Relaxed surfaces of Ca3Sc4O9 (R3)

Miller indices refer to the conventional cell with roughly a = 5.6 Å, c = 23.5 Å. A slab's termination, or an adsorbate's site, needn't be the most stable one. Unless it was free, the lattice is the bulk crystal's, which may come from another functional.

A (01-12) slab (9 Ca, 27 O and 12 Sc atoms), relaxed in r2SCAN with the first 16 atoms held:
48
Lattice="5.525 0 0 0 8.4386 0 0 0 27.7658" pbc="T T F"
O 5.013 2.917 11.94
Ca 2.763 3.409 12.168
O 2.137 8.159 12.496
Ca 0 0.584 12.737
O 1.073 5.097 13.229
Sc 2.763 6.301 13.349
O 1.659 2.166 13.779
Sc 0 3.398 13.886
O 3.906 4.739 14.105
O 4.367 7.518 14.066
Sc 2.763 0.56 14.45
O 4.378 1.831 14.6
Sc 0 6.116 14.996
O 1.783 7.108 15.069
Ca 2.763 3.425 15.62
O 0.546 4.037 15.826
O 2.114 4.382 7.58
Ca 0.061 5.108 7.835
O 4.95 1.487 8.237
Ca 2.864 2.36 8.345
O 4.039 6.784 8.744
Sc 5.463 8.171 9.04
Sc 2.779 5.198 9.268
O 4.452 3.957 9.357
O 1.21 6.551 9.53
O 1.662 0.88 9.706
Sc 0.085 2.389 10.019
O 1.642 3.67 10.235
Sc 2.761 7.842 10.568
O 4.586 0.332 10.73
Ca 0.007 5.263 11.136
O 3.287 5.853 11.401
O 2.261 1.075 16.472
Ca 5.482 1.559 16.613
O 4.962 6.466 16.913
Ca 2.79 7.239 17.136
O 3.814 3.382 17.639
Sc 0.053 4.509 17.736
O 4.323 0.346 18.431
O 1.622 5.73 18.416
Sc 2.632 1.511 18.537
O 1.061 2.938 18.536
Sc 0.018 7.131 18.788
Sc 2.931 4.312 19.22
O 1.357 0.13 19.252
O 4.526 5.482 19.416
Ca 5.38 1.766 20.001
O 3.299 2.584 20.186

A (01-15) slab (24 Ca, 72 O and 32 Sc atoms), relaxed in r2SCAN with the first 48 atoms held:
128
Lattice="5.525 0 0 0 22.3276 0 0 0 28.485" pbc="T T F"
Ca 0 2.719 12.036
Ca 2.763 13.883 12.036
O 5.013 5.177 12.23
O 2.251 16.341 12.23
Ca 0 7.601 12.461
Ca 2.763 18.764 12.461
Ca 2.763 5.537 12.634
Ca 0 16.701 12.634
O 4.367 0.81 12.659
O 1.605 11.974 12.659
O 3.309 8.08 12.893
O 0.546 19.244 12.893
Sc 2.763 10.318 12.955
Sc 0 21.482 12.955
O 1.783 0.036 13.417
O 4.546 11.2 13.417
Sc 2.763 2.017 13.598
O 1.659 3.758 13.62
Sc 0 13.181 13.598
O 4.422 14.921 13.62
O 4.378 3.124 14.241
Sc 0 4.846 14.207
O 1.615 14.288 14.241
Sc 2.763 16.009 14.207
O 1.073 6.666 14.278
O 3.836 17.83 14.278
O 2.137 9.768 14.82
O 4.9 20.931 14.82
O 3.906 5.99 14.94
Sc 2.763 7.724 14.865
O 1.143 17.154 14.94
Sc 0 18.887 14.865
Ca 0 10.465 15.384
Ca 2.763 21.628 15.384
O 2.251 1.759 15.578
O 5.013 12.923 15.578
Ca 2.763 4.183 15.809
Ca 0 15.346 15.809
Ca 0 2.119 15.982
O 4.367 8.556 16.007
Ca 2.763 13.283 15.982
O 1.605 19.72 16.007
O 0.546 4.662 16.241
O 3.309 15.826 16.241
Sc 0 6.9 16.304
Sc 2.763 18.064 16.304
O 1.783 7.782 16.765
O 4.546 18.946 16.765
O 4.544 10.169 7.518
Sc 5.367 11.885 7.633
O 1.014 13.567 7.672
O 2.13 16.531 8.247
O 1.119 1.708 8.294
O 4.855 5.284 8.288
Sc 2.618 14.546 8.269
Sc 0.14 3.434 8.368
O 3.894 12.892 8.44
Ca 2.864 6.239 8.73
Ca 0.123 17.375 8.695
O 2.156 8.509 8.917
Ca 2.812 10.81 8.927
O 5.05 19.916 8.877
Ca 5.487 8.979 9.139
Ca 5.497 22.271 9.175
O 4.414 15.499 9.326
O 1.651 4.204 9.366
Ca 2.892 20.194 9.375
O 0.617 11.438 9.462
O 3.3 0.255 9.572
Sc 2.643 2.267 9.621
Sc 5.495 13.853 9.642
O 4.541 3.026 9.935
O 1.828 14.602 10.115
Sc 2.814 16.628 10.217
Sc 0.039 5.535 10.262
O 4.422 7.195 10.273
O 1.713 18.422 10.254
Sc 2.722 8.317 10.839
Sc 0.035 19.463 10.821
O 1.644 6.524 10.923
O 3.824 10.11 10.878
O 4.422 17.762 10.876
O 1.045 21.309 10.954
O 2.088 1.972 11.493
Sc 0.014 11.144 11.476
O 4.932 13.202 11.482
O 3.896 20.561 11.61
Sc 2.77 22.268 11.56
O 1.137 9.414 11.653
O 4.416 0.368 16.987
Sc 2.744 9.777 16.998
O 1.698 11.534 16.96
Sc 5.495 20.915 16.952
Sc 2.693 1.366 17.569
Sc 0.027 12.496 17.614
O 1.079 14.51 17.613
O 1.612 21.982 17.626
O 3.761 3.285 17.663
O 4.409 10.816 17.683
O 2.113 17.487 18.135
O 1.041 2.494 18.229
Sc 0.019 4.279 18.227
O 4.946 6.36 18.183
Sc 2.817 15.451 18.164
O 3.942 13.783 18.306
Ca 2.576 6.949 18.724
Ca 0.124 18.453 18.823
O 4.984 20.713 18.94
O 2.144 9.574 18.965
Ca 5.393 0.715 19.108
Ca 2.818 11.905 19.346
O 1.57 5.009 19.394
O 4.421 16.491 19.414
Ca 2.787 20.955 19.365
Sc 2.871 3.431 19.512
Ca 5.348 9.602 19.51
Sc 0.155 14.648 19.453
O 3.221 1.295 19.601
O 0.631 12.701 19.568
O 4.458 4.403 20.101
O 1.751 15.644 20.099
Sc 2.708 17.363 20.118
Sc 5.366 6.314 20.215
O 3.976 7.716 20.343
O 2 19.13 20.321
O 1.121 7.735 20.626
Sc 2.683 9.036 20.867
O 3.801 10.591 20.89

A (10-17) slab (24 Ca, 72 O and 32 Sc atoms), relaxed in r2SCAN with the first 52 atoms held:
128
Lattice="11.0501 0 0 -2.7625 13.6266 0 0 0 26.018" pbc="T T F"
Ca 2.763 6.031 11.123
Ca 8.288 6.031 11.123
Ca 2.763 2.042 11.26
Ca 8.288 2.042 11.26
O 0.546 9.738 11.319
O 6.071 9.738 11.319
Sc 0 11.743 11.306
Sc 5.525 11.743 11.306
Sc 0 7.705 11.513
Sc 5.525 7.705 11.513
O -0.512 5.701 11.552
O 5.013 5.701 11.552
Sc 0 3.707 11.662
Sc 5.525 3.707 11.662
Ca 2.763 9.402 11.87
Ca 8.288 9.402 11.87
Sc 2.763 13.308 11.851
Sc 8.288 13.308 11.851
O 4.9 1.615 12.049
O 10.425 1.615 12.049
O -1.689 11.36 12.454
O 3.836 11.36 12.454
O 1.659 7.328 12.691
O 7.184 7.328 12.691
O 1.605 3.005 13.021
O 7.13 3.005 13.021
O 1.143 12.136 12.997
O 6.668 12.136 12.997
O -1.147 8.055 13.199
O 4.378 8.055 13.199
O 4.546 3.893 13.643
O 10.071 3.893 13.643
Ca 0 9.952 13.866
Ca 5.525 9.952 13.866
Sc 0 2.037 14.05
Sc 5.525 2.037 14.05
Ca 0 5.962 14.003
Ca 5.525 5.962 14.003
O 0.546 0.032 14.062
O 6.071 0.032 14.062
O 2.251 9.621 14.295
O 7.776 9.621 14.295
Sc 2.763 11.625 14.256
Sc 8.288 11.625 14.256
Sc 2.763 7.627 14.406
Sc 8.288 7.627 14.406
Sc 2.763 3.602 14.595
Sc 8.288 3.602 14.595
Ca 0 13.322 14.613
Ca 5.525 13.322 14.613
O 2.137 5.536 14.792
O 7.662 5.536 14.792
O 6.467 3.945 7.738
O 4.599 8.388 7.687
O 7.424 13.509 7.845
O 1.936 13.606 7.829
O 7.495 9.551 8.194
Ca 5.749 1.946 8.393
O 1.912 9.661 8.356
Sc 2.939 7.854 8.534
O 2.301 1.75 8.629
O 3.099 5.698 8.551
O 8.909 5.832 8.575
Ca 8.275 11.596 8.565
Ca 2.833 11.671 8.55
Sc 8.157 3.831 8.699
Sc 8.241 7.773 8.65
O 7.997 1.717 8.813
Sc 2.834 3.726 8.833
Sc 0.311 13.431 8.858
Sc 5.769 13.393 8.881
Ca 5.462 5.498 8.98
Sc 5.621 9.352 8.986
O 5.052 11.389 9.039
Ca 0.069 1.449 9.126
O -0.519 11.387 9.06
Ca -0.027 5.485 9.227
Sc 0.241 9.461 9.294
O 6.685 7.37 9.727
O 1.023 7.455 9.662
O 10.058 3.407 9.816
O 4.423 3.353 9.862
O -1.55 8.34 10.078
O 3.88 8.138 10.268
O 1.579 12.665 10.295
O 7.148 12.767 10.309
O 1.633 4.044 10.357
O 7.199 4.122 10.444
O 1.708 0.009 10.729
O 4.528 13.549 10.804
O 3.736 1.717 15.043
O 9.321 1.626 15.111
O -1.109 11.213 15.332
O 4.56 11.336 15.268
O 1.122 2.391 15.744
O 6.733 2.615 15.693
O -1.2 6.936 15.721
O 4.372 6.904 15.654
O 1.537 12.129 15.716
O 7.271 11.872 16.127
O 7.406 7.814 16.316
O 1.802 7.888 16.27
Ca 0.149 0.274 16.675
O 8.902 3.978 16.68
Sc 8.114 5.855 16.713
Ca 8.409 9.806 16.676
O 3.228 3.945 16.771
Sc 2.678 5.995 16.944
Sc 3.038 1.805 16.955
Sc 8.455 1.844 16.965
Sc 5.492 11.506 16.966
Sc 0.074 7.606 17.091
Sc 0.302 11.424 17.136
O -0.44 13.482 17.111
O 4.987 13.5 17.094
Ca 0.01 3.713 17.311
Ca 5.438 3.693 17.293
Sc 5.456 7.456 17.267
Ca 2.698 13.316 17.35
O -0.559 9.498 17.512
O 5.301 9.617 17.556
O 6.431 5.685 17.679
O 0.76 5.829 17.722
Ca 2.987 9.296 17.801
O 4.693 1.691 17.907
O 10.126 1.742 17.905
O 3.721 7.153 18.213
O 1.98 11.274 18.153

A (2-1-19) slab (18 Ca, 54 O and 24 Sc atoms), relaxed in r2SCAN with the first 36 atoms held:
96
Lattice="9.5696 0 0 -1.5949 11.3894 0 0 0 26.3617" pbc="T T F"
Ca 4.785 11.376 11.081
Ca 7.975 3.642 11.23
O 3.215 2.899 11.272
O -0.103 10.309 11.3
O 4.825 7.398 12.07
Ca 0 6.558 12.164
O 7.63 7.781 12.431
Sc 1.595 10.115 12.418
Sc 4.785 2.425 12.521
O 1.899 7.832 12.479
O 5.126 4.447 12.731
Sc 6.38 6.091 12.659
Sc 7.975 9.806 12.746
O 9.365 0.543 12.83
O 1.228 4.478 12.761
O 3.497 0.673 12.952
Ca 1.595 1.996 12.976
Ca 3.19 5.652 13.125
O 6.277 0.93 13.195
O 8 4.909 13.167
O 0.04 9.408 13.965
Ca 4.785 8.568 14.059
Sc 7.975 0.736 14.313
O 2.845 9.791 14.326
Sc 0 4.435 14.416
O 6.684 9.842 14.374
Sc 4.785 0.426 14.641
O 0.341 6.457 14.626
Sc 1.595 8.101 14.554
O 4.581 2.553 14.725
O 6.013 6.489 14.656
O 8.282 2.683 14.847
Ca 6.38 4.006 14.871
Ca 7.975 7.663 15.019
O 1.492 2.94 15.09
O 3.215 6.919 15.062
O -0.066 6.07 7.597
Ca -0.026 2.514 8.45
O 4.758 3.164 8.454
O 1.771 3.89 8.734
Sc 1.443 5.977 8.682
O 7.689 3.759 8.849
O 5.109 0.3 8.897
O 1.232 0.421 8.916
Sc 6.323 2.152 8.902
Sc 8.08 5.829 8.937
Sc 3.286 9.744 8.967
Ca 3.182 1.771 9.08
O 1.897 8.2 9.054
Ca -0.13 9.41 9.146
O 7.859 7.892 9.224
O 7.979 0.995 9.484
O 4.681 8.48 9.472
Ca 4.794 4.517 10.176
O 0.075 5.501 10.221
Sc -0.007 0.421 10.525
Sc 6.418 8.12 10.51
O 2.861 5.792 10.573
O 6.669 5.833 10.62
Sc 1.625 4.034 10.739
Sc 3.219 7.744 10.846
O 0.365 2.446 10.884
O 6.005 2.437 10.923
O 3.001 9.902 11.011
O 6.683 10.055 11.146
Ca -0.11 10.739 15.773
O 6.381 0.007 15.96
Sc 3.154 2.642 16.185
O 3.429 0.431 16.276
O 9.166 0.479 16.283
Sc 4.806 6.486 16.272
Sc 6.377 10.161 16.481
Sc -0.009 2.483 16.562
O -0.141 4.627 16.604
Ca 1.654 5.976 16.604
O 5.175 8.443 16.611
O 3.527 4.664 16.68
O 1.334 8.275 16.794
O 8.094 9.005 16.784
Ca 3.216 9.689 16.92
O 6.343 4.803 17.049
O 1.612 1.939 17.718
Ca 6.366 1.049 18.044
Sc 8.1 4.796 17.986
Sc -0.141 8.558 18.09
O 4.412 2.426 18.16
Sc 4.734 4.41 18.19
Sc 3.212 0.617 18.317
O 8.24 2.728 18.257
O 4.717 6.384 18.499
O 6.278 10.462 18.501
O 8.392 6.796 18.62
O 0.163 10.497 18.611
Ca -0.01 0.485 18.699
Ca 6.206 8.065 18.654
O 3.198 10.995 18.671

A (10-17) slab (36 Ca, 108 O and 48 Sc atoms), relaxed in r2SCAN with the first 78 atoms held:
192
Lattice="13.9038 0 0 3.2933 16.2446 0 0 0 26.018" pbc="T T F"
Ca 6.46 1.509 11.123
Ca 7.558 6.924 11.123
Ca 8.655 12.339 11.123
Ca 2.55 2.302 11.26
O 10.533 2.945 11.319
Sc 12.606 3.082 11.306
Ca 3.648 7.717 11.26
O 11.631 8.359 11.319
Sc 13.704 8.497 11.306
Ca 4.746 13.132 11.26
O 12.729 13.774 11.319
Sc 14.802 13.911 11.306
Sc 8.649 3.884 11.513
Sc 9.747 9.299 11.513
Sc 10.844 14.714 11.513
O 6.786 4.784 11.552
O 7.884 10.199 11.552
O 8.982 15.614 11.552
Sc 4.731 4.678 11.662
Sc 5.829 10.093 11.662
Sc 6.926 15.508 11.662
Sc 13.592 0.063 11.851
Ca 9.763 0.839 11.87
Sc 14.689 5.478 11.851
Ca 10.861 6.254 11.87
Sc 15.787 10.893 11.851
Ca 11.959 11.669 11.87
O 1.708 0.292 12.049
O 2.805 5.707 12.049
O 3.903 11.122 12.049
O 12.567 4.813 12.454
O 13.665 10.228 12.454
O 14.763 15.643 12.454
O 7.95 2.333 12.691
O 9.048 7.748 12.691
O 10.146 13.163 12.691
O 12.764 1.883 12.997
O 3.724 3.245 13.021
O 13.862 7.298 12.997
O 4.822 8.66 13.021
O 14.96 12.713 12.997
O 5.92 14.075 13.021
O 9.22 4.939 13.199
O 10.318 10.354 13.199
O 11.415 15.768 13.199
O 4.01 0.186 13.643
O 5.108 5.601 13.643
O 6.206 11.016 13.643
Ca 10.851 3.438 13.866
Ca 11.949 8.853 13.866
Ca 13.046 14.267 13.866
Ca 6.941 4.23 14.003
Sc 3.094 5.01 14.05
Ca 8.039 9.645 14.003
Sc 4.191 10.425 14.05
Ca 9.137 15.06 14.003
Sc 5.289 15.84 14.05
O 1.02 4.873 14.062
O 2.118 10.288 14.062
O 3.216 15.703 14.062
Sc 11.942 0.398 14.256
O 10.08 1.298 14.295
Sc 13.04 5.813 14.256
O 11.177 6.713 14.295
Sc 14.138 11.227 14.256
O 12.275 12.127 14.295
Sc 8.024 1.192 14.406
Sc 9.122 6.607 14.406
Sc 10.22 12.022 14.406
Sc 4.079 1.992 14.595
Ca 14.154 2.768 14.613
Sc 5.177 7.407 14.595
Ca 15.252 8.183 14.613
Sc 6.274 12.822 14.595
Ca 16.35 13.598 14.613
O 6.099 2.221 14.792
O 7.196 7.635 14.792
O 8.294 13.05 14.792
O 6.988 14.505 7.75
O 11.718 15.427 7.684
O 4.842 3.824 7.791
O 9.231 4.624 7.818
O 16.176 11.761 7.843
O 14.02 0.757 7.856
O 15.167 6.276 7.85
O 12.256 12.386 8.235
O 10.159 1.578 8.289
Ca 2.974 4.81 8.41
O 11.301 7.015 8.389
Ca 5.266 15.765 8.419
Ca 11.93 0.337 8.522
Ca 14.131 11.285 8.542
Sc 8.228 0.923 8.554
Ca 6.871 4.286 8.647
Ca 13.103 5.69 8.551
Sc 9.314 6.4 8.583
O 7.186 6.729 8.581
O 8.332 11.728 8.611
O 6.159 1.153 8.717
O 3.458 8.279 8.667
Sc 10.361 12.046 8.676
Sc 6.534 12.92 8.715
Sc 4.389 2.164 8.76
O 2.274 2.682 8.779
Sc 14.181 2.38 8.904
Sc 5.274 7.272 8.869
Sc 15.316 7.871 8.878
Sc 16.407 13.394 8.899
O 4.506 13.496 8.874
Sc 10.192 3.356 9.038
Sc 12.443 14.3 9.014
Ca 8.649 15.282 9.035
O 12.391 3.624 9.07
O 13.476 9.102 9.114
Ca 3.635 10.526 9.076
O 14.571 14.436 9.097
Ca 7.555 9.735 9.208
Sc 11.43 8.72 9.286
O 9.325 8.386 9.671
O 8.214 2.816 9.772
O 5.723 11.097 9.849
O 10.262 13.625 9.77
O 3.561 0.389 9.908
O 4.509 5.908 9.952
O 10.684 10.697 10.134
O 13.158 1.292 10.329
O 14.276 6.761 10.326
O 15.493 12.093 10.32
O 11.703 16.124 10.27
O 9.365 5.532 10.371
O 5.832 8.417 10.404
O 4.714 3.001 10.535
O 6.994 13.741 10.496
O 15.747 9.118 10.827
O 14.596 3.702 10.902
O 16.775 14.475 10.898
O 2.039 1.389 15.112
O 3.06 6.812 15.143
O 4.104 12.155 15.185
O 13.461 9.582 15.304
O 14.589 14.939 15.339
O 12.327 4.289 15.392
O 12.689 1.505 15.727
O 5.599 14.503 15.742
O 10.271 16.002 15.699
O 3.188 3.853 15.79
O 4.378 9.217 15.782
O 9.245 10.577 15.805
O 8.174 5.306 15.856
O 13.438 6.816 16.195
O 14.577 12.131 16.158
O 8.467 2.109 16.274
O 9.594 7.485 16.316
O 10.525 12.875 16.307
Ca 11.25 5.879 16.631
Ca 2.542 10.732 16.64
Ca 1.311 5.164 16.669
Sc 7.432 7.139 16.729
O 6.536 12.119 16.696
Sc 8.502 12.561 16.713
O 4.343 1.5 16.832
O 5.447 6.829 16.756
Ca 12.317 11.787 16.78
Sc 6.447 1.593 16.94
Sc 2.271 2.077 16.991
Sc 3.406 7.529 17
Sc 13.494 8.617 17.005
Sc 4.56 13.031 16.99
Sc 14.613 13.962 17
O 15.53 8.691 17.064
O 16.653 14.033 17.117
Sc 12.258 2.778 17.18
O 14.389 3.15 17.177
Sc 8.536 3.813 17.156
Sc 9.691 9.229 17.158
Ca 13.664 0.077 17.259
Ca 4.735 4.632 17.298
Sc 10.576 14.832 17.301
Ca 6.936 15.62 17.28
Ca 5.846 10.133 17.358
O 12.717 14.296 17.538
Ca 9.653 0.577 17.615
O 10.524 4.001 17.58
O 11.728 9.518 17.573
O 6.653 3.517 17.747
O 7.77 8.846 17.748
O 8.664 14.222 17.724
O 1.835 0.461 17.935
O 2.972 5.93 17.928
O 4.139 11.394 17.97
O 11.759 1.111 18.126
O 7.443 0.343 18.216
